Relaxed surfaces of AgAu5Cu6 (C2/m)

Miller indices refer to the conventional cell with roughly a = 9.1 Å, b = 5.7 Å, c = 6.7 Å, beta = 96.5°. A slab's termination, or an adsorbate's site, needn't be the most stable one. Unless it was free, the lattice is the bulk crystal's, which may come from another functional.

A (001) slab (2 Ag, 10 Au and 12 Cu atoms), relaxed in r2SCAN:
24
Lattice="5.3895 0 0 2.3961 4.8276 0 0 0 25.6065" pbc="T T F"
Au 1.159 0.719 7.176
Au 5.081 3.151 7.153
Cu 3.854 0.728 7.335
Cu 2.366 3.129 7.335
Cu 6.288 2.261 9.321
Cu 4.821 4.627 9.321
Au 3.59 2.226 9.562
Ag 7.512 4.658 9.589
Au 1.719 1.066 11.538
Au 5.69 3.528 11.592
Cu 4.44 1.142 11.843
Cu 2.997 3.469 11.843
Cu 2.977 0.235 13.763
Cu 1.534 2.562 13.763
Au 0.284 0.176 14.014
Au 4.255 2.638 14.068
Au 2.384 1.478 16.044
Ag 6.248 3.874 16.017
Cu 5.075 1.443 16.285
Cu 3.549 3.904 16.285
Cu 3.608 0.575 18.272
Cu 2.119 2.976 18.272
Au 4.815 2.985 18.43
Au 0.892 0.553 18.454

A (110) slab (6 Ag, 30 Au and 36 Cu atoms), relaxed in r2SCAN:
72
Lattice="5.3895 0 0 -1.208 13.4118 0 0 0 28.8601" pbc="T T F"
Ag 0.199 0.119 7.341
Cu 1.661 13.22 7.523
Au 0.296 11.114 7.984
Cu 3.734 4.356 8.238
Au 1.082 4.565 8.162
Cu 3.009 11.187 8.16
Au 2.422 2.117 8.588
Au 1.784 8.929 8.735
Cu 5.121 2.337 8.818
Cu 4.41 8.929 8.882
Au 3.128 6.606 9.393
Cu 0.395 6.775 9.422
Au 4.126 0.052 9.748
Cu 0.207 13.289 9.665
Cu 2.262 4.212 10.422
Cu 1.575 11.084 10.393
Au 4.949 4.493 10.522
Au 4.275 11.076 10.493
Cu 3 8.721 11.138
Au 0.933 1.988 11.208
Cu 3.617 2.18 11.179
Au 0.334 8.777 11.233
Ag 1.651 6.393 11.893
Cu 4.329 6.59 11.918
Cu 4.039 13.097 12.131
Ag 1.337 13.222 12.093
Au 3.339 4.257 12.843
Au 2.666 10.839 12.813
Cu 0.656 4.063 12.874
Cu 0.004 10.905 12.895
Au 4.724 1.798 13.588
Cu 2.058 1.975 13.639
Cu 1.46 8.546 13.627
Au 4.153 8.596 13.603
Au 0.157 6.242 14.335
Cu 2.847 6.396 14.35
Cu 2.529 12.913 14.51
Au -0.17 13.067 14.525
Cu 4.526 3.922 15.221
Cu 3.916 10.762 15.233
Au 1.86 4.099 15.272
Au 1.224 10.713 15.257
Au 3.245 1.64 16.017
Cu 0.538 1.834 15.986
Cu -0.018 8.403 15.965
Au 2.711 8.47 16.047
Cu 1.338 6.212 16.729
Ag 4.039 6.087 16.767
Cu 1.047 12.719 16.942
Ag 3.725 12.916 16.967
Au -0.347 10.532 17.628
Cu 2.967 3.717 17.681
Au 0.262 3.909 17.652
Cu 2.376 10.588 17.722
Au 1.635 1.405 18.338
Cu 4.323 1.685 18.438
Au 1.101 8.233 18.368
Cu 3.801 8.225 18.467
Au 2.458 5.845 19.112
Cu -0.22 6.02 19.195
Cu -0.408 12.534 19.438
Au 2.249 12.703 19.467
Cu 1.464 3.56 20.042
Cu 0.966 10.38 19.978
Au 3.593 10.38 20.126
Au 4.162 3.781 20.272
Cu 2.851 1.541 20.622
Au 0.113 1.332 20.698
Cu 2.367 8.122 20.7
Au -0.309 8.195 20.876
Cu 3.715 6.089 21.337
Ag 0.996 5.778 21.519
